Relaxed structures from a DFT study of the aqueous cleavage of the Si-N bond of SiH2(NH2)-NHSiH3 (a cluster model of hydrogen-rich nitride or polysilazane) by HF; 3 further explicit waters

They can include metastable forms and fragments. Learned potentials proposed many of the starting structures.

The reactants' complex (1 F, 15 H, 2 N, 3 O and 2 Si atoms, singlet), relaxed in B3LYP-D4 in a continuum of water:
23
pbc="F F F"
N -0.398 1.726 -0.552
Si -1.753 0.852 0.31
N -1.218 -0.703 0.728
Si -0.541 -1.289 2.212
F 0.497 0.081 -2.387
O 2.471 -0.487 -0.793
O 2.009 1.546 0.972
O -0.88 -2.075 -1.903
H -0.058 1.138 -1.379
H 0.437 1.83 0.069
H -2.049 1.662 1.505
H -2.845 0.843 -0.68
H -1.167 -1.35 -0.077
H -0.646 -0.199 3.211
H -1.278 -2.483 2.7
H 0.885 -1.672 2.052
H -0.656 2.658 -0.9
H 1.754 -0.293 -1.461
H 3.305 -0.425 -1.281
H 1.915 1.183 1.865
H 2.265 0.776 0.402
H -0.37 -1.258 -2.162
H -1.678 -2.061 -2.451

The products' complex (1 F, 15 H, 2 N, 3 O and 2 Si atoms, singlet), relaxed in B3LYP-D4 in a continuum of water:
23
pbc="F F F"
N -0.723 -2.413 1.406
Si -0.146 -2.207 -0.545
N -0.427 1.494 0.887
Si -2.003 1.549 0.152
F 0.314 -2.059 -2.191
O 2.393 0.49 -1.698
O 0.931 -1.068 0.025
O 1.428 2.858 -0.702
H -1.098 -1.545 1.801
H 0.051 -2.703 2.012
H -1.548 -1.8 -0.811
H 0.21 -3.646 -0.487
H 0.063 0.595 0.802
H -2.534 2.924 0.31
H -2.993 0.599 0.731
H -1.842 1.226 -1.286
H -1.457 -3.123 1.502
H -0.374 1.811 1.858
H 3.347 0.427 -1.542
H 1.469 -0.589 -0.652
H 2.134 1.385 -1.359
H 2.046 3.342 -0.134
H 0.76 2.454 -0.079

An intermediate (1 F, 15 H, 2 N, 3 O and 2 Si atoms, singlet), relaxed in B3LYP-D4 in a continuum of water:
23
pbc="F F F"
N 0.803 -0.368 1.886
Si 1.029 1.375 0.847
N 0.648 0.535 -0.641
Si 0.994 1.144 -2.231
F 1.231 2.878 0.01
O -1.848 -1.681 1.067
O 0.238 -2.559 -0.54
O -2.259 0.466 -0.57
H 1.485 -1.085 1.618
H -0.128 -0.796 1.791
H 2.414 1.402 1.382
H -0.068 1.908 1.693
H 0.606 -0.49 -0.605
H 0.103 2.27 -2.605
H 0.746 0.025 -3.177
H 2.4 1.592 -2.412
H 0.949 -0.19 2.884
H -1.281 0.593 -0.623
H -2.165 -0.917 0.525
H -0.559 -2.355 0
H -0.109 -2.815 -1.407
H -2.596 1.279 -0.162
H -2.633 -2.211 1.271

An intermediate (1 F, 15 H, 2 N, 3 O and 2 Si atoms, singlet), relaxed in B3LYP-D4 in a continuum of water:
23
pbc="F F F"
N 0.977 -2.91 -1.019
Si 0.648 -1.067 -0.333
N 0.421 0.809 0.359
Si 1.943 1.686 0.706
F -2.803 0.367 -0.061
O -1.551 2.242 -1.342
O -0.949 -1.277 -0.669
O -1.817 0.728 2.316
H 1.97 -3.161 -0.968
H 0.696 -3.016 -2
H 1.588 -0.552 -1.357
H 1.207 -1.47 0.978
H -0.187 0.77 1.2
H 2.884 0.73 1.326
H 1.658 2.808 1.626
H 2.465 2.181 -0.584
H 0.463 -3.622 -0.489
H -0.136 1.353 -0.329
H -1.516 1.991 -2.277
H -2.128 1.553 -0.909
H -1.655 -0.607 -0.422
H -2.287 0.572 1.45
H -1.891 -0.109 2.798

An intermediate (1 F, 15 H, 2 N, 3 O and 2 Si atoms, singlet), relaxed in B3LYP-D4 in a continuum of water:
23
pbc="F F F"
N 3.318 0.047 1.069
Si 1.432 -0.118 0.31
N 1.043 1.459 0.917
Si -0.432 2.333 0.685
F -0.777 -0.595 -2.69
O -2.256 -1.735 0.58
O -0.233 -0.313 -0.416
O -2.875 -2.076 -2.069
H 3.855 -0.802 0.862
H 3.337 0.161 2.089
H 1.277 -1.317 1.169
H 2.066 -0.286 -1.02
H 1.754 1.963 1.445
H -0.742 2.611 -0.742
H -1.619 1.667 1.28
H -0.255 3.64 1.373
H 3.848 0.83 0.672
H -0.944 -0.813 0.078
H -2.92 -1.19 1.03
H -2.128 -1.509 -2.393
H -0.452 -0.426 -1.515
H -2.617 -1.889 -0.33
H -3.682 -1.64 -2.382

An intermediate (1 F, 15 H, 2 N, 3 O and 2 Si atoms, singlet), relaxed in B3LYP-D4 in a continuum of water:
23
pbc="F F F"
N 0.547 -2.349 1.705
Si 0.952 -0.458 1.029
N 0.565 -0.971 -0.596
Si 0.924 -0.08 -2.046
F -0.246 3.023 0.526
O -2.688 2.141 -0.276
O 1.301 1.233 0.479
O -2.432 -0.635 -0.499
H 0.661 -2.388 2.723
H 1.168 -3.067 1.315
H 2.312 -0.642 1.591
H -0.143 -0.008 1.919
H 0.428 -1.97 -0.754
H 0.074 1.125 -2.198
H 0.628 -0.999 -3.177
H 2.346 0.336 -2.158
H -0.415 -2.65 1.51
H -1.464 -0.772 -0.532
H -2.861 2.538 -1.143
H 2.221 1.534 0.511
H 0.461 2.226 0.508
H -2.533 0.341 -0.428
H -1.809 2.491 -0.009

An intermediate (1 F, 15 H, 2 N, 3 O and 2 Si atoms, singlet), relaxed in B3LYP-D4 in a continuum of water:
23
pbc="F F F"
N 1.575 -1.526 -1.319
Si -0.059 -0.776 -0.467
N -1.777 -0.106 0.418
Si -2.774 0.951 -0.622
F -0.919 -2.227 -0.908
O -0.143 1.706 2.346
O 0.811 0.724 0.013
O 3.409 0.263 0.636
H 2.424 -1.236 -0.819
H 1.686 -1.231 -2.295
H -0.488 -0.141 -1.766
H 0.343 -1.389 0.843
H -2.298 -0.938 0.715
H -3.23 0.153 -1.778
H -3.941 1.436 0.152
H -1.935 2.092 -1.039
H 2.457 0.487 0.471
H -1.5 0.38 1.283
H 0.303 1.24 3.068
H 0.775 1.42 -0.661
H 1.556 -2.55 -1.319
H 3.421 -0.117 1.527
H 0.304 1.384 1.52
